Relaxed crystal structures

Sr16Ge15RuO48 (Fm-3m), relaxed in r2SCANh:
{"group": "Fm-3m", "cell": {"a": 15.198}, "sites": [["Sr", "32f", 0.1254, 0.1254, 0.1254], ["Sr", "32f", 0.3747, 0.3747, 0.3747], ["Ge", "4a", 0, 0, 0], ["Ge", "8c", 0.25, 0.25, 0.25], ["Ge", "24d", 0, 0.25, 0.25], ["Ge", "24e", 0.2481, 0, 0], ["Ru", "4b", 0.5, 0.5, 0.5], ["O", "24e", 0.1245, 0, 0], ["O", "24e", 0.3703, 0, 0], ["O", "48g", 0.1252, 0.25, 0.25], ["O", "96j", 0, 0.1253, 0.2495]]}

Sr16MnGe15O48 (Fm-3m), relaxed in r2SCANh:
{"group": "Fm-3m", "cell": {"a": 15.158}, "sites": [["Sr", "32f", 0.1246, 0.1246, 0.1246], ["Sr", "32f", 0.3748, 0.3748, 0.3748], ["Mn", "4a", 0, 0, 0], ["Ge", "4b", 0.5, 0.5, 0.5], ["Ge", "8c", 0.25, 0.25, 0.25], ["Ge", "24d", 0, 0.25, 0.25], ["Ge", "24e", 0.2504, 0, 0], ["O", "24e", 0.1254, 0, 0], ["O", "24e", 0.3751, 0, 0], ["O", "48g", 0.125, 0.25, 0.25], ["O", "96j", 0, 0.125, 0.25]]}

Sr16TiGe15O48 (Fm-3m), no spin, relaxed in r2SCANh:
{"group": "Fm-3m", "cell": {"a": 15.186}, "sites": [["Sr", "32f", 0.1257, 0.1257, 0.1257], ["Sr", "32f", 0.3749, 0.3749, 0.3749], ["Ti", "4a", 0, 0, 0], ["Ge", "4b", 0.5, 0.5, 0.5], ["Ge", "8c", 0.25, 0.25, 0.25], ["Ge", "24d", 0, 0.25, 0.25], ["Ge", "24e", 0.2507, 0, 0], ["O", "24e", 0.1279, 0, 0], ["O", "24e", 0.3752, 0, 0], ["O", "48g", 0.1252, 0.25, 0.25], ["O", "96j", 0, 0.1253, 0.2502]]}

Sr16MgGe14ReO48 (Fm-3m), relaxed in r2SCANh:
{"group": "Fm-3m", "cell": {"a": 15.25}, "sites": [["Sr", "32f", 0.1287, 0.1287, 0.1287], ["Sr", "32f", 0.3772, 0.3772, 0.3772], ["Re", "4a", 0, 0, 0], ["Mg", "4b", 0.5, 0.5, 0.5], ["Ge", "8c", 0.25, 0.25, 0.25], ["Ge", "24d", 0, 0.25, 0.25], ["Ge", "24e", 0.2536, 0, 0], ["O", "24e", 0.1246, 0, 0], ["O", "24e", 0.369, 0, 0], ["O", "48g", 0.1254, 0.25, 0.25], ["O", "96j", 0, 0.1255, 0.2477]]}

Sr16Ge15VO48 (Fm-3m), relaxed in r2SCANh:
{"group": "Fm-3m", "cell": {"a": 15.174}, "sites": [["Sr", "32f", 0.1251, 0.1251, 0.1251], ["Sr", "32f", 0.3747, 0.3747, 0.3747], ["Ge", "4a", 0, 0, 0], ["Ge", "8c", 0.25, 0.25, 0.25], ["Ge", "24d", 0, 0.25, 0.25], ["Ge", "24e", 0.2495, 0, 0], ["V", "4b", 0.5, 0.5, 0.5], ["O", "24e", 0.1249, 0, 0], ["O", "24e", 0.3731, 0, 0], ["O", "48g", 0.1251, 0.25, 0.25], ["O", "96j", 0, 0.1252, 0.25]]}

Sr16ZrGe15O48 (Fm-3m), relaxed in r2SCANh:
{"group": "Fm-3m", "cell": {"a": 15.248}, "sites": [["Sr", "32f", 0.1273, 0.1273, 0.1273], ["Sr", "32f", 0.3746, 0.3746, 0.3746], ["Zr", "4a", 0, 0, 0], ["Ge", "4b", 0.5, 0.5, 0.5], ["Ge", "8c", 0.25, 0.25, 0.25], ["Ge", "24d", 0, 0.25, 0.25], ["Ge", "24e", 0.2526, 0, 0], ["O", "24e", 0.1332, 0, 0], ["O", "24e", 0.3757, 0, 0], ["O", "48g", 0.1255, 0.25, 0.25], ["O", "96j", 0, 0.1257, 0.2509]]}

Sr16CrGe15O48 (Fm-3m), relaxed in r2SCANh:
{"group": "Fm-3m", "cell": {"a": 15.165}, "sites": [["Sr", "32f", 0.1249, 0.1249, 0.1249], ["Sr", "32f", 0.3749, 0.3749, 0.3749], ["Cr", "4a", 0, 0, 0], ["Ge", "4b", 0.5, 0.5, 0.5], ["Ge", "8c", 0.25, 0.25, 0.25], ["Ge", "24d", 0, 0.25, 0.25], ["Ge", "24e", 0.2504, 0, 0], ["O", "24e", 0.1262, 0, 0], ["O", "24e", 0.3751, 0, 0], ["O", "48g", 0.125, 0.25, 0.25], ["O", "96j", 0, 0.1251, 0.25]]}

Sr16Ge15MoO48 (Fm-3m), relaxed in r2SCANh:
{"group": "Fm-3m", "cell": {"a": 15.216}, "sites": [["Sr", "32f", 0.1254, 0.1254, 0.1254], ["Sr", "32f", 0.3739, 0.3739, 0.3739], ["Ge", "4a", 0, 0, 0], ["Ge", "8c", 0.25, 0.25, 0.25], ["Ge", "24d", 0, 0.25, 0.25], ["Ge", "24e", 0.248, 0, 0], ["Mo", "4b", 0.5, 0.5, 0.5], ["O", "24e", 0.1245, 0, 0], ["O", "24e", 0.369, 0, 0], ["O", "48g", 0.1253, 0.25, 0.25], ["O", "96j", 0, 0.1255, 0.2494]]}
